Relaxed surfaces of Ge2SSe (P21/m)

Miller indices refer to the conventional cell with roughly a = 10.8 Å, b = 3.7 Å, c = 4.5 Å, beta = 90.3°. A slab's termination, or an adsorbate's site, needn't be the most stable one. Unless it was free, the lattice is the bulk crystal's, which may come from another functional.

A (301) slab (16 Ge, 8 S and 8 Se atoms), relaxed in r2SCAN+rVV10:
32
Lattice="3.6994 0 0 0 17.4276 0 0 0 25.2699" pbc="T T F"
Se 2.775 12.933 6.935
S 0.925 9.951 7.416
Ge 0.925 14.437 7.789
Ge 0.925 7.654 8.266
Ge 2.775 11.014 8.587
Se 2.775 16.681 9.67
S 2.775 8.165 9.788
Ge 2.775 3.227 9.974
Se 0.925 4.891 9.973
S 0.925 13.555 10.051
Ge 0.925 0.664 10.659
Ge 0.925 10.536 11.191
Ge 2.775 14.635 11.232
Ge 2.775 6.737 11.742
S 2.775 11.506 12.458
Se 2.775 2.797 12.581
Se 0.925 8.297 12.689
S 0.925 17.016 12.811
Ge 0.925 4.357 13.528
Ge 0.925 13.887 14.038
Ge 2.775 0.558 14.078
Ge 2.775 10.43 14.611
S 2.775 14.967 15.219
Se 2.775 6.203 15.297
Ge 0.925 7.867 15.296
S 0.925 2.929 15.482
Se 0.925 11.841 15.6
Ge 0.925 0.08 16.683
Ge 2.775 3.44 17.004
Ge 2.775 14.085 17.481
S 2.775 1.143 17.854
Se 0.925 15.588 18.335

A (100) slab (8 Ge, 4 S and 4 Se atoms), relaxed in r2SCAN+rVV10 with the first 8 atoms held:
16
Lattice="3.6994 0 0 0 4.5351 0 0 0 32.5596" pbc="T T F"
Ge 0.925 0.522 12.149
S 2.775 2.088 12.477
Se 0.925 4.363 14.62
Ge 2.775 2.646 14.839
Ge 0.925 1.603 17.721
Se 2.775 4.421 17.939
S 0.925 2.161 20.082
Ge 2.775 3.727 20.411
Ge 0.925 1.73 7.024
Se 2.775 4.531 7.179
S 0.925 2.262 9.363
Ge 2.775 3.848 9.651
Ge 0.925 0.401 22.909
S 2.775 1.987 23.196
Se 0.925 4.253 25.38
Ge 2.775 2.519 25.535
